Relaxed structures from a DFT study of the reaction Si-N + H2O → Si-OH + H-N of one molecule with one Si-N bond in amorphous Si2N2O

They can include metastable forms, forms that only their symmetry keeps from distorting, and reference structures, such as a clean host or a free molecule. Many lattices were held, and may come from another functional. Learned potentials proposed many of the starting structures, and made any amorphous part.

A cell of the film with the gas or its products, at a minimum along the reaction's path (2 H, 44 N, 23 O and 44 Si atoms), relaxed in r2SCAN+rVV10:
113
Lattice="10.8818 0.0427 0.0285 0.0427 10.5321 -0.1121 0.0285 -0.1121 10.9284" pbc="T T T"
Si 2.897 0.143 0.074
N 9.331 5.41 0.21
Si 0.715 2.421 0.271
Si 8.979 3.718 0.443
Si 2.289 5.045 0.656
Si 5.206 6.09 0.746
Si 7.405 0.125 0.856
N 6.874 6.44 1.277
N 3.916 5.054 1.39
N 4.712 7.651 1.384
Si 8.586 6.334 1.518
N 9.377 7.934 1.501
O 6.802 9.363 1.462
N 3.53 10.521 1.53
N 1.897 7.996 1.597
O 5.994 2.86 1.782
Si 3.458 8.746 1.817
N 0.73 2.497 1.892
H 5.411 3.627 1.851
O 1.296 5.436 1.893
Si 6.293 7.91 1.973
O 7.747 1.086 2.09
N 8.873 3.365 2.146
Si 7.393 2.608 2.586
Si 1.452 6.819 2.74
Si 10.435 2.94 2.97
O 0.051 9.751 2.954
H 6.272 -0.005 3.104
Si 3.755 5.226 3.148
O 8.776 5.875 3.107
Si 10.015 8.47 3.056
Si 3.354 0.286 3.362
N 3.687 9.15 3.496
N 6.599 7.784 3.646
N 2.863 6.604 3.669
N 0.053 7.114 3.691
O 1.897 0.754 3.829
N 5.332 5.248 3.79
N 2.856 4.002 3.864
N 6.517 -0.011 4.088
O 10.261 1.671 4.061
N 10.807 4.285 4.076
O 8.895 8.915 4.138
Si 0.38 0.358 4.183
N 6.86 2.753 4.244
Si 9.963 5.774 4.242
N 4.287 1.422 4.303
Si 7.327 9.106 4.416
Si 3.445 7.897 4.583
Si 5.997 6.579 4.708
Si 5.953 1.383 4.798
Si 3.48 2.815 4.913
Si 6.065 4.144 4.904
Si 1.424 4.224 4.882
N 4.784 7.379 5.556
N 1.983 2.842 5.737
N 6.889 5.451 5.666
N 0.474 10.323 5.748
N 4.839 3.417 5.926
O 1.257 5.485 5.968
N 9.527 5.893 6.001
N 2.655 8.426 5.979
O 7.06 9.063 5.994
O 9.133 1.139 6.456
N 6.326 1.244 6.642
O 8.109 3.469 6.603
Si 8.164 5.112 6.737
Si 1.287 9.077 6.651
Si 0.084 6.189 6.893
Si 4.079 8.138 6.888
O 0.326 7.799 7.03
Si 10.589 0.803 7.103
Si 7.959 1.986 7.14
Si 6.382 10.02 7.098
Si 5.031 2.494 7.355
Si 2.039 2.681 7.391
N 4.73 9.679 7.374
N 3.503 1.731 7.613
O 0.589 2.001 7.715
O 6.505 7.193 7.936
O 2.185 4.14 8.105
N 1.964 9.869 8.09
O 3.909 7.229 8.243
Si 3.479 0.131 8.279
N 7.495 9.7 8.349
N 10.293 10.464 8.437
N 8.029 5.185 8.495
N 10.799 5.596 8.58
N 5.855 3.094 8.726
N 8.09 1.645 8.791
Si 7.335 8.165 9.01
Si 5.282 7.024 9.059
Si 8.693 0.098 9.172
Si 1.37 4.901 9.311
Si 6.686 4.515 9.417
Si 0.779 10.09 9.374
Si 9.297 5.885 9.476
N 8.773 7.538 9.69
O 3.953 0.453 9.815
Si 6.85 2.146 9.84
N 5.44 5.6 9.97
O 5.962 8.226 9.969
N 2.078 6.165 10.318
N 0.353 8.63 10.266
O 2.915 8.906 10.51
N 1.386 0.749 10.577
O 10.073 2.619 10.613
N 7.433 3.533 10.633
N 1.589 3.736 10.593
N 8.816 10.078 10.711
O 6.475 0.861 10.756
Si 1.734 7.781 10.825
Si 9.618 8.54 10.857

A cell of the film after the reaction (2 H, 44 N, 23 O and 44 Si atoms), relaxed in r2SCAN+rVV10:
113
Lattice="10.8818 0.0427 0.0285 0.0427 10.5321 -0.1121 0.0285 -0.1121 10.9284" pbc="T T T"
Si 9.574 8.65 -0.061
Si 2.889 0.132 0.078
N 9.306 5.397 0.209
Si 0.717 2.415 0.268
Si 8.984 3.706 0.456
Si 2.262 5.054 0.653
Si 5.184 6.078 0.765
Si 7.388 0.133 0.866
H 6.198 3.428 1.007
N 6.864 6.439 1.279
N 3.867 5.085 1.372
N 4.709 7.65 1.39
Si 8.571 6.328 1.524
N 9.365 7.927 1.508
O 6.792 9.367 1.47
N 3.524 10.505 1.534
N 1.89 7.986 1.598
Si 3.449 8.731 1.827
N 0.755 2.481 1.889
O 6.06 3.19 1.942
O 1.252 5.436 1.881
Si 6.287 7.907 1.979
O 7.704 1.107 2.097
N 8.911 3.349 2.155
Si 7.428 2.635 2.635
Si 1.443 6.806 2.741
Si 10.467 2.932 2.97
O 10.924 9.787 2.982
H 6.33 10.513 3.004
Si 3.759 5.2 3.126
O 8.771 5.859 3.107
Si 10.01 8.46 3.063
Si 3.351 0.27 3.367
N 3.675 9.134 3.505
N 2.853 6.58 3.668
N 0.046 7.107 3.696
N 6.597 7.776 3.653
O 1.897 0.74 3.836
N 5.314 5.257 3.808
N 2.852 3.986 3.855
N 6.566 10.507 3.99
O 10.271 1.667 4.062
N 10.815 4.28 4.077
Si 0.379 0.346 4.185
Si 9.961 5.762 4.242
O 8.896 8.904 4.151
N 4.287 1.406 4.303
N 6.864 2.734 4.275
Si 7.327 9.091 4.43
Si 3.432 7.872 4.587
Si 5.985 6.572 4.717
Si 5.95 1.367 4.806
Si 3.474 2.802 4.902
Si 6.048 4.14 4.894
Si 1.431 4.224 4.883
N 4.777 7.377 5.564
N 1.981 2.836 5.735
N 6.879 5.437 5.673
N 0.469 10.309 5.748
N 4.828 3.405 5.92
O 1.252 5.48 5.974
N 9.519 5.883 5.998
N 2.642 8.407 5.983
O 7.06 9.048 6.009
O 9.124 1.114 6.448
N 6.318 1.231 6.649
O 8.126 3.456 6.607
Si 8.158 5.099 6.734
Si 1.278 9.064 6.652
Si 0.073 6.181 6.892
Si 4.066 8.129 6.892
O 0.31 7.791 7.035
Si 10.582 0.789 7.1
Si 7.956 1.971 7.125
Si 6.37 10.008 7.104
Si 5.018 2.484 7.346
Si 2.028 2.674 7.388
N 4.718 9.671 7.378
N 3.493 1.723 7.618
O 0.578 1.992 7.708
O 6.496 7.184 7.95
O 2.169 4.133 8.103
N 1.954 9.86 8.09
O 3.899 7.221 8.25
Si 3.468 0.123 8.283
N 7.476 9.699 8.365
N 10.285 10.453 8.437
N 8.018 5.167 8.5
N 10.779 5.588 8.577
N 5.85 3.087 8.715
N 8.096 1.638 8.781
Si 7.319 8.161 9.023
Si 5.269 7.017 9.07
Si 8.688 0.086 9.173
Si 1.353 4.897 9.306
Si 6.668 4.514 9.409
Si 0.772 10.082 9.376
Si 9.284 5.88 9.477
N 8.758 7.533 9.698
O 3.947 0.443 9.819
Si 6.848 2.127 9.803
N 5.432 5.592 9.98
O 5.945 8.223 9.978
N 2.049 6.166 10.307
N 0.336 8.631 10.275
O 2.897 8.9 10.503
N 1.382 0.744 10.572
O 10.063 2.607 10.615
N 1.568 3.738 10.588
N 7.396 3.51 10.65
N 8.797 10.08 10.719
O 6.454 0.891 10.776
Si 1.718 7.777 10.826

A cell of the film with the gas or its products, at a minimum along the reaction's path (2 H, 44 N, 23 O and 44 Si atoms), relaxed in r2SCAN+rVV10:
113
Lattice="10.8818 0.0427 0.0285 0.0427 10.5321 -0.1121 0.0285 -0.1121 10.9284" pbc="T T T"
Si 2.81 0.121 0.077
N 9.233 5.285 0.228
Si 0.693 2.385 0.264
Si 8.875 3.56 0.532
Si 7.138 0.102 0.566
Si 2.281 5.012 0.632
Si 5.2 6.061 0.739
N 3.904 5.053 1.349
N 6.858 6.463 1.256
N 4.696 7.647 1.28
O 6.716 9.428 1.377
O 7.237 1.419 1.466
Si 8.55 6.302 1.495
N 9.355 7.906 1.46
N 3.502 10.476 1.505
N 1.89 7.95 1.567
Si 3.446 8.704 1.777
N 0.855 2.445 1.883
O 1.286 5.403 1.866
Si 6.262 7.958 1.891
N 8.957 3.045 2.246
Si 1.467 6.777 2.719
Si 7.715 2.013 2.901
O 0.131 9.704 2.892
Si 10.565 2.863 2.971
Si 10.049 8.446 2.999
Si 3.824 5.24 3.108
O 8.789 5.769 3.058
Si 3.419 0.209 3.344
N 6.618 7.984 3.529
N 3.737 9.077 3.452
N 0.046 7.068 3.643
N 5.386 5.436 3.74
N 2.86 6.566 3.669
N 7.321 0.524 3.845
N 2.957 3.966 3.803
O 1.978 0.686 3.852
N 6.687 2.85 4.022
N 10.893 4.242 4.04
O 10.365 1.607 4.075
O 8.969 8.954 4.088
Si 0.46 0.272 4.164
Si 10.006 5.696 4.171
Si 7.409 9.382 4.175
N 4.388 1.296 4.293
Si 3.516 7.842 4.572
Si 6.085 1.359 4.699
Si 6.211 6.734 4.719
Si 3.548 2.746 4.845
Si 1.522 4.207 4.829
Si 6.01 4.221 4.77
O 6.424 9.681 5.463
N 6.924 5.37 5.623
N 4.877 7.408 5.563
N 2.035 2.802 5.66
N 0.494 10.234 5.711
N 4.816 3.473 5.841
H 8.537 7.2 5.795
O 7.677 7.709 5.784
O 1.297 5.44 5.946
N 9.559 5.846 5.956
N 2.699 8.396 5.955
O 9.123 1.027 6.412
O 8.297 3.388 6.465
N 6.329 1.382 6.606
Si 1.321 9.021 6.633
Si 8.192 4.99 6.684
H 7.232 7.537 6.654
Si 0.12 6.124 6.874
Si 4.119 8.166 6.876
Si 10.604 0.741 7.038
O 0.36 7.735 7.015
Si 6.284 10.157 6.982
Si 7.995 1.959 7.07
Si 5.03 2.561 7.264
Si 2.047 2.656 7.317
N 4.711 9.713 7.439
N 3.523 1.74 7.56
O 0.593 1.961 7.616
O 6.528 7.154 7.934
N 7.558 9.613 8.016
O 2.161 4.1 8.068
N 1.946 9.857 8.065
O 3.938 7.252 8.234
Si 3.443 0.163 8.281
N 10.285 10.429 8.381
N 8.027 5.073 8.459
N 10.777 5.525 8.556
N 8.09 1.639 8.723
N 5.834 3.134 8.656
Si 7.372 8.195 8.949
Si 8.657 0.057 9.012
Si 5.293 7.045 9.065
Si 1.354 4.85 9.285
Si 0.746 10.055 9.343
Si 6.663 4.486 9.416
Si 9.271 5.775 9.469
N 8.755 7.452 9.642
Si 6.782 2.11 9.716
O 3.812 0.522 9.824
O 6.004 8.297 9.893
N 5.466 5.623 9.957
N 0.3 8.605 10.245
O 6.263 0.691 10.311
N 2.045 6.131 10.283
O 2.853 8.893 10.469
N 8.629 9.981 10.537
N 1.295 0.701 10.576
N 1.557 3.701 10.569
O 10.022 2.548 10.665
N 7.307 3.428 10.682
Si 1.694 7.747 10.795
Si 9.554 8.497 10.801

A cell of the film with the gas or its products, at a minimum along the reaction's path (2 H, 44 N, 23 O and 44 Si atoms), relaxed in r2SCAN+rVV10:
113
Lattice="10.8818 0.0427 0.0285 0.0427 10.5321 -0.1121 0.0285 -0.1121 10.9284" pbc="T T T"
Si 2.81 0.112 0.035
Si 0.691 2.378 0.233
N 9.234 5.277 0.225
Si 8.866 3.558 0.514
Si 7.134 0.102 0.587
Si 2.267 5.008 0.594
Si 5.183 6.07 0.694
N 3.885 5.053 1.309
N 6.833 6.451 1.264
N 4.679 7.653 1.263
O 6.713 9.422 1.398
O 7.177 1.397 1.534
Si 8.532 6.289 1.483
N 9.324 7.898 1.484
N 3.474 10.482 1.479
N 1.852 7.942 1.55
Si 3.41 8.703 1.741
O 1.267 5.378 1.83
N 0.863 2.406 1.852
Si 6.244 7.952 1.876
N 8.959 3.015 2.223
Si 1.43 6.75 2.685
Si 7.727 2.003 2.918
Si 10.572 2.839 2.933
O 0.051 9.672 2.932
O 8.773 5.727 3.035
Si 10.012 8.386 3.028
Si 3.78 5.214 3.058
Si 3.378 0.212 3.316
N 3.678 9.077 3.427
N 2.827 6.544 3.628
N 6.558 7.99 3.55
N 5.34 5.387 3.698
N 10.91 7.062 3.666
N 2.943 3.941 3.774
N 7.247 0.483 3.922
O 1.938 0.657 3.86
O 10.327 1.587 4.037
N 6.724 2.869 4.025
N 10.905 4.21 3.991
Si 0.416 0.254 4.172
Si 9.979 5.643 4.162
O 8.925 8.807 4.168
Si 7.401 9.354 4.185
N 4.365 1.306 4.261
Si 3.419 7.843 4.538
Si 6.027 6.707 4.617
Si 6.043 1.429 4.696
Si 3.549 2.755 4.833
Si 1.514 4.186 4.797
Si 6.057 4.254 4.774
N 6.929 5.538 5.547
N 4.78 7.399 5.506
N 2.042 2.799 5.654
O 6.892 9.278 5.736
N 0.427 10.234 5.726
N 4.86 3.454 5.82
O 1.329 5.426 5.911
N 9.597 5.691 5.913
N 2.632 8.372 5.939
O 9.155 1.2 6.404
H 8.252 8.249 6.391
O 7.978 3.47 6.481
N 6.309 1.3 6.567
Si 1.277 9.014 6.624
Si 8.144 5.103 6.667
Si 0.112 6.037 6.829
Si 4.077 8.135 6.851
O 0.309 7.697 6.981
Si 6.314 10.102 7.009
Si 10.582 0.779 7.058
Si 7.947 2.004 7.085
O 8.636 7.811 7.176
H 9.597 8.061 7.229
Si 5.031 2.531 7.256
Si 2.057 2.661 7.313
N 4.684 9.705 7.305
N 3.52 1.729 7.542
O 0.616 1.961 7.639
O 6.412 7.139 7.788
O 2.175 4.111 8.047
N 1.917 9.839 8.046
Si 3.435 0.132 8.224
O 3.9 7.285 8.245
N 7.449 9.743 8.201
N 10.238 10.434 8.378
N 8.008 5.121 8.456
N 10.768 5.504 8.532
N 5.82 3.126 8.643
N 8.087 1.694 8.735
Si 7.466 8.085 8.692
Si 5.309 7.068 9.023
Si 8.624 0.109 9.092
Si 1.345 4.848 9.26
Si 0.717 10.053 9.332
Si 6.649 4.503 9.399
Si 9.268 5.793 9.475
Si 6.761 2.127 9.726
N 8.75 7.449 9.692
O 3.83 0.453 9.769
O 6.127 8.231 9.826
N 5.436 5.622 9.922
N 0.272 8.614 10.242
N 2.017 6.131 10.261
O 6.252 0.729 10.363
N 1.305 0.707 10.53
N 1.552 3.692 10.537
O 2.837 8.877 10.471
O 10.018 2.55 10.646
N 8.682 10.058 10.627
N 7.288 3.447 10.684
Si 1.66 7.743 10.777
Si 9.515 8.516 10.826

A cell of the film after the reaction (2 H, 44 N, 23 O and 44 Si atoms), relaxed in r2SCAN+rVV10:
113
Lattice="10.8818 0.0427 0.0285 0.0427 10.5321 -0.1121 0.0285 -0.1121 10.9284" pbc="T T T"
Si 2.846 0.143 0.057
Si 0.725 2.413 0.281
N 9.26 5.323 0.286
Si 7.226 0.207 0.525
Si 8.904 3.597 0.552
Si 2.325 5.028 0.651
Si 5.208 6.105 0.716
N 4.662 7.695 1.2
O 6.721 9.505 1.204
N 6.856 6.541 1.258
N 3.957 5.081 1.387
O 7.25 1.481 1.485
Si 8.555 6.352 1.525
N 9.37 7.947 1.461
N 3.516 10.501 1.49
N 1.862 7.953 1.561
Si 6.228 8.086 1.727
Si 3.403 8.728 1.75
N 0.86 2.473 1.9
O 1.3 5.408 1.86
N 8.974 3.092 2.267
Si 1.444 6.779 2.718
Si 7.714 2.095 2.916
O 0.153 9.735 2.908
Si 10.581 2.914 2.996
Si 10.059 8.482 2.999
Si 3.864 5.274 3.145
O 8.769 5.805 3.08
Si 3.402 0.236 3.316
N 6.41 8.297 3.362
N 3.61 9.099 3.44
N 2.85 6.576 3.665
N 10.916 7.14 3.688
O 1.982 0.772 3.83
N 2.975 4.006 3.816
N 5.455 5.515 3.842
N 7.274 0.622 3.864
N 6.704 2.964 4.05
N 10.901 4.307 4.041
O 8.93 9.004 4.02
O 10.371 1.647 4.095
Si 7.405 9.486 4.101
Si 0.476 0.315 4.167
Si 9.965 5.745 4.233
N 4.386 1.317 4.259
Si 6.088 7.042 4.475
Si 3.417 7.883 4.571
Si 6.057 1.49 4.695
Si 3.492 2.729 4.823
Si 1.521 4.262 4.844
Si 5.984 4.256 4.893
O 7.542 7.085 5.186
N 4.829 7.48 5.502
O 6.757 9.488 5.587
N 1.996 2.825 5.65
N 0.54 10.259 5.705
N 4.743 3.427 5.818
O 1.335 5.487 5.97
N 9.591 5.779 6.024
N 2.672 8.406 5.984
H 7.514 7.173 6.146
N 6.778 4.915 6.233
O 9.116 0.891 6.397
O 8.665 3.301 6.489
N 6.362 1.385 6.572
H 6.196 5.633 6.656
Si 1.305 9.037 6.661
Si 8.355 4.86 6.833
Si 4.126 8.212 6.849
Si 0.129 6.138 6.902
Si 10.621 0.741 7.025
Si 8.071 1.931 7.03
O 0.346 7.756 7.039
Si 6.375 10.14 6.977
Si 5.043 2.569 7.265
Si 2.046 2.663 7.308
N 4.76 9.744 7.377
N 3.529 1.748 7.553
O 0.593 1.97 7.613
O 6.592 7.127 7.859
O 2.185 4.098 8.069
N 7.611 9.628 8.066
N 1.985 9.864 8.075
O 3.996 7.252 8.18
Si 3.481 0.171 8.26
N 10.336 10.431 8.372
N 5.872 3.149 8.645
N 8.132 5.04 8.561
N 10.833 5.555 8.604
N 8.144 1.654 8.694
Si 7.426 8.158 8.879
Si 8.717 0.078 9.019
Si 5.352 7.032 9.008
Si 1.408 4.858 9.299
Si 0.785 10.075 9.35
Si 6.709 4.493 9.435
Si 9.339 5.804 9.535
Si 6.842 2.142 9.678
N 8.791 7.479 9.656
O 3.869 0.502 9.804
O 6.053 8.273 9.828
N 5.496 5.628 9.942
N 0.329 8.622 10.24
O 6.319 0.74 10.282
N 2.109 6.14 10.29
O 2.867 8.908 10.484
N 1.335 0.733 10.572
N 1.619 3.711 10.586
N 8.744 10.079 10.565
O 10.058 2.597 10.678
N 7.34 3.435 10.693
Si 1.709 7.751 10.787
Si 9.582 8.545 10.807

A cell of the film with the gas or its products, at a minimum along the reaction's path (2 H, 44 N, 23 O and 44 Si atoms), relaxed in r2SCAN+rVV10:
113
Lattice="11.0211 -0.1372 0.0608 -0.1372 10.9211 0.0347 0.0607 0.0347 10.7902" pbc="T T T"
Si 4.67 6.283 0.065
Si 1.808 1.743 0.322
N 10.263 7.438 0.345
N 6.628 2.113 0.491
Si 2.328 8.141 0.502
Si 9.228 6.154 0.827
N 3.08 0.721 0.927
O 5.87 6.976 0.937
Si 5.662 3.508 0.973
N 9.785 4.444 0.981
N 3.085 6.582 0.951
Si 6.326 0.54 1.19
O 1.233 2.881 1.314
O 9.911 9.935 1.29
Si 10.681 8.534 1.563
N 1.385 8.841 1.688
Si 0.06 3.852 1.844
O 7.636 0.073 2.037
N 4.538 2.77 2.097
N 6.083 4.71 2.247
O 0.964 5.15 2.234
N 8.289 6.722 2.232
O 5.195 0.169 2.291
Si 3.937 1.203 2.348
Si 6.591 6.372 2.271
Si 2.422 5.862 2.416
O 0.803 0.744 2.858
N 10.545 7.909 3.116
N 10.277 2.828 3.176
Si 4.812 4.035 3.208
O 3.486 4.931 3.194
Si 1.224 8.396 3.326
O 6.053 7.131 3.632
Si 7.647 0.048 3.682
N 2.038 6.949 3.704
Si 9.289 6.991 3.739
Si 10.631 1.263 3.883
N 3.477 0.879 3.991
O 9.496 5.402 4.044
O 7.762 3.326 4.051
Si 1.819 0.46 4.151
Si 9.284 3.805 4.157
N 9.295 0.177 4.254
N 6.406 1.036 4.421
N 1.48 9.684 4.383
N 7.334 9.404 4.468
O 5.25 3.54 4.694
Si 6.06 8.294 4.786
Si 4.908 0.23 4.92
Si 6.617 2.661 4.972
N 4.711 9.396 4.966
N 0.766 1.434 5.152
Si 8.812 9.587 5.304
Si 1.892 6.449 5.36
N 9.225 7.862 5.352
O 9.782 3.506 5.658
O 2.709 5.092 5.774
N 0.262 6.285 5.998
Si 1.641 9.318 6.017
N 2.538 7.869 6.053
N 5.564 7.398 6.291
Si 4.15 8.362 6.258
N 4.989 0.625 6.632
N 6.999 2.731 6.639
Si 10.446 4.678 6.603
Si 10.41 7.544 6.614
O 2.399 10.638 6.573
Si 0.888 2.086 6.724
N 0.18 9.219 6.815
O 8.869 10.124 6.855
Si 2.422 4.035 6.993
N 0.722 3.834 7.057
N 2.592 2.32 7.169
N 8.912 5.102 7.392
Si 5.986 1.665 7.565
Si 3.692 10.676 7.587
Si 7.567 4.02 7.674
N 10.854 1.058 7.82
N 4.019 9.06 7.811
Si 10.244 10.277 7.751
N 6.189 5.055 7.924
Si 5.951 6.767 7.898
O 3.433 4.601 8.194
O 7.429 7.385 8.233
O 2.43 6.708 8.258
N 10.153 7.202 8.299
H 2.936 5.822 8.354
O 6.944 0.897 8.629
N 4.964 2.634 8.561
Si 8.691 6.412 8.551
Si 3.352 2.069 8.7
Si 4.963 4.297 8.847
H 1.6 6.689 8.771
N 3.518 0.413 9.054
Si 3.356 8.114 9.063
N 8.009 3.309 9.208
N 4.731 6.936 9.206
Si 10.573 1.776 9.384
N 10.178 9.662 9.365
O 10.58 3.391 9.514
Si 10.877 8.087 9.59
Si 7.625 1.784 9.821
N 1.556 8.222 9.76
O 2.534 2.72 9.931
N 8.595 5.733 10.1
N 9.142 1.09 10.175
Si 9.24 4.131 10.162
N 0.549 1.02 10.417
N 5.068 4.608 10.545
N 3.694 8.998 10.6
Si 3.918 10.662 10.598
O 5.576 10.745 10.745
Si 10.078 10.757 10.689

A cell of the film with the gas or its products, at a minimum along the reaction's path (2 H, 44 N, 23 O and 44 Si atoms), relaxed in r2SCAN+rVV10:
113
Lattice="11.0211 -0.1372 0.0608 -0.1372 10.9211 0.0347 0.0607 0.0347 10.7902" pbc="T T T"
Si 4.632 6.244 0.105
Si 1.809 1.733 0.326
N 10.231 7.441 0.348
N 6.618 2.098 0.486
Si 2.321 8.141 0.501
Si 9.209 6.152 0.831
N 3.073 0.693 0.925
O 5.861 6.969 0.895
Si 5.654 3.491 0.974
N 9.762 4.441 0.986
N 3.068 6.566 0.96
Si 6.314 0.522 1.18
O 1.217 2.876 1.306
O 9.925 9.941 1.289
Si 10.681 8.533 1.562
N 1.386 8.826 1.699
Si 0.043 3.845 1.839
O 7.631 0.062 2.022
N 4.532 2.754 2.096
N 6.051 4.715 2.239
O 0.94 5.148 2.225
N 8.268 6.72 2.232
O 5.192 0.151 2.29
Si 3.932 1.182 2.341
Si 6.573 6.374 2.253
Si 2.395 5.849 2.431
O 0.802 0.764 2.86
N 10.532 7.909 3.114
N 10.264 2.833 3.178
Si 4.792 4.023 3.209
O 3.456 4.905 3.197
Si 1.213 8.39 3.336
O 6.015 7.152 3.593
Si 7.647 0.05 3.667
N 2.018 6.936 3.712
Si 9.278 6.997 3.741
Si 10.629 1.275 3.889
N 3.476 0.876 3.987
O 9.484 5.41 4.046
O 7.757 3.342 4.062
N 9.292 0.183 4.246
Si 1.813 0.473 4.155
Si 9.283 3.814 4.165
N 6.406 1.037 4.41
N 7.335 9.404 4.449
N 1.449 9.698 4.375
O 5.245 3.535 4.692
Si 6.05 8.308 4.751
Si 4.907 0.232 4.911
Si 6.613 2.658 4.97
N 4.712 9.401 4.955
N 0.767 1.457 5.156
Si 8.809 9.594 5.295
Si 1.891 6.452 5.384
N 9.218 7.871 5.355
O 9.794 3.518 5.662
O 2.714 5.107 5.805
N 0.253 6.298 6.003
N 2.536 7.899 6.001
Si 1.63 9.334 6.005
Si 4.139 8.367 6.243
N 5.556 7.392 6.258
N 4.997 0.606 6.628
N 7.002 2.711 6.638
Si 10.449 4.692 6.614
Si 10.406 7.556 6.619
O 2.4 10.655 6.551
Si 0.9 2.122 6.731
N 0.181 9.228 6.826
O 8.866 10.138 6.843
N 0.722 3.864 7.091
Si 2.43 4.106 7.079
N 2.591 2.36 7.185
N 8.896 5.102 7.389
Si 6.009 1.623 7.564
Si 3.686 10.669 7.576
Si 7.569 4.002 7.668
Si 10.237 10.295 7.747
N 10.853 1.076 7.816
Si 5.973 6.733 7.818
N 3.991 9.046 7.804
N 6.175 5.028 7.913
O 2.404 6.796 8.179
O 7.398 7.376 8.246
O 3.474 4.582 8.252
N 10.118 7.214 8.296
O 6.983 0.865 8.624
N 4.993 2.565 8.586
Si 8.676 6.404 8.554
Si 3.349 2.061 8.7
H 3.983 6.173 8.742
H 1.656 6.507 8.714
Si 4.975 4.216 8.847
N 3.494 0.396 9.043
Si 3.136 8.132 8.989
N 7.998 3.304 9.208
N 4.65 6.864 9.159
Si 10.578 1.783 9.384
N 10.142 9.673 9.358
O 10.573 3.398 9.523
Si 10.831 8.095 9.591
Si 7.629 1.774 9.822
N 1.494 8.278 9.794
O 2.561 2.708 9.953
N 8.577 5.728 10.101
N 9.151 1.107 10.193
Si 9.227 4.127 10.166
N 0.557 1.016 10.404
N 5.069 4.589 10.539
N 3.683 8.957 10.548
Si 3.9 10.629 10.577
O 5.557 10.725 10.739
Si 10.079 10.764 10.688

A cell of the film after the reaction (2 H, 44 N, 23 O and 44 Si atoms), relaxed in r2SCAN+rVV10:
113
Lattice="11.0211 -0.1372 0.0608 -0.1372 10.9211 0.0347 0.0607 0.0347 10.7902" pbc="T T T"
Si 4.655 6.278 0.126
Si 1.77 1.737 0.312
N 10.259 7.421 0.315
N 6.596 2.113 0.466
Si 2.287 8.128 0.453
Si 9.216 6.15 0.803
N 3.042 0.717 0.92
Si 5.631 3.511 0.943
N 3.07 6.586 0.945
N 9.757 4.442 0.963
O 5.839 6.993 0.997
Si 6.296 0.542 1.17
O 1.198 2.872 1.308
O 9.883 9.915 1.264
Si 10.663 8.52 1.537
N 1.366 8.824 1.658
Si 0.033 3.853 1.829
O 7.606 0.071 2.014
N 4.505 2.773 2.066
N 6.057 4.703 2.226
O 0.94 5.153 2.219
N 8.281 6.716 2.214
O 5.166 0.173 2.27
Si 3.907 1.204 2.329
Si 6.591 6.356 2.295
Si 2.397 5.863 2.413
O 0.774 0.736 2.841
N 10.533 7.899 3.093
N 10.245 2.826 3.157
Si 4.784 4.027 3.189
O 3.463 4.928 3.183
Si 1.211 8.393 3.303
Si 7.621 0.047 3.661
N 2.03 6.952 3.705
Si 9.278 6.987 3.722
O 6.061 7.102 3.658
Si 10.605 1.261 3.866
N 3.451 0.883 3.971
O 7.733 3.332 4.04
O 9.472 5.397 4.033
Si 1.793 0.461 4.133
Si 9.259 3.801 4.144
N 9.268 0.173 4.232
N 6.38 1.034 4.399
N 7.303 9.406 4.45
N 1.471 9.681 4.36
O 5.223 3.534 4.672
Si 6.028 8.302 4.773
Si 4.879 0.231 4.9
Si 6.59 2.657 4.956
N 4.675 9.391 4.957
N 0.74 1.434 5.133
N 9.2 7.859 5.326
Si 8.784 9.584 5.284
Si 1.88 6.449 5.364
O 9.764 3.495 5.639
O 2.693 5.101 5.798
N 0.242 6.278 5.981
Si 1.607 9.324 5.999
N 2.492 7.873 6.089
N 5.536 7.405 6.271
Si 4.116 8.369 6.276
N 4.956 0.652 6.601
N 6.969 2.731 6.625
Si 10.428 4.665 6.587
Si 10.389 7.543 6.585
O 2.364 10.643 6.556
Si 0.869 2.088 6.709
N 0.137 9.229 6.775
O 8.827 10.12 6.837
Si 2.401 4.055 7.033
N 0.696 3.832 7.054
N 2.56 2.315 7.154
N 8.886 5.08 7.372
Si 5.971 1.65 7.55
Si 3.656 10.72 7.564
Si 7.531 4.014 7.662
Si 10.207 10.274 7.729
N 10.821 1.054 7.798
Si 6.005 6.754 7.81
N 4.049 9.126 7.801
N 6.131 5.051 7.903
O 7.475 7.372 8.133
O 3.395 4.489 8.241
H 2.017 6.587 8.344
N 10.157 7.184 8.265
O 2.97 6.736 8.352
Si 8.711 6.39 8.522
O 6.944 0.872 8.597
N 4.973 2.591 8.587
Si 3.319 2.102 8.69
Si 4.909 4.255 8.819
N 3.473 0.434 9.04
Si 3.34 8.185 9.037
N 7.97 3.308 9.197
N 5.055 7.223 9.339
N 10.153 9.641 9.337
Si 10.545 1.764 9.365
O 10.544 3.378 9.501
Si 10.885 8.065 9.551
H 5.65 7.976 9.716
N 1.549 8.213 9.696
Si 7.599 1.772 9.797
O 2.505 2.718 9.941
Si 9.21 4.123 10.146
N 8.57 5.733 10.076
N 9.114 1.076 10.156
N 0.518 1.008 10.4
N 5.043 4.638 10.512
N 3.66 9.014 10.593
Si 3.876 10.683 10.579
O 5.544 10.743 10.723
Si 10.051 10.738 10.662
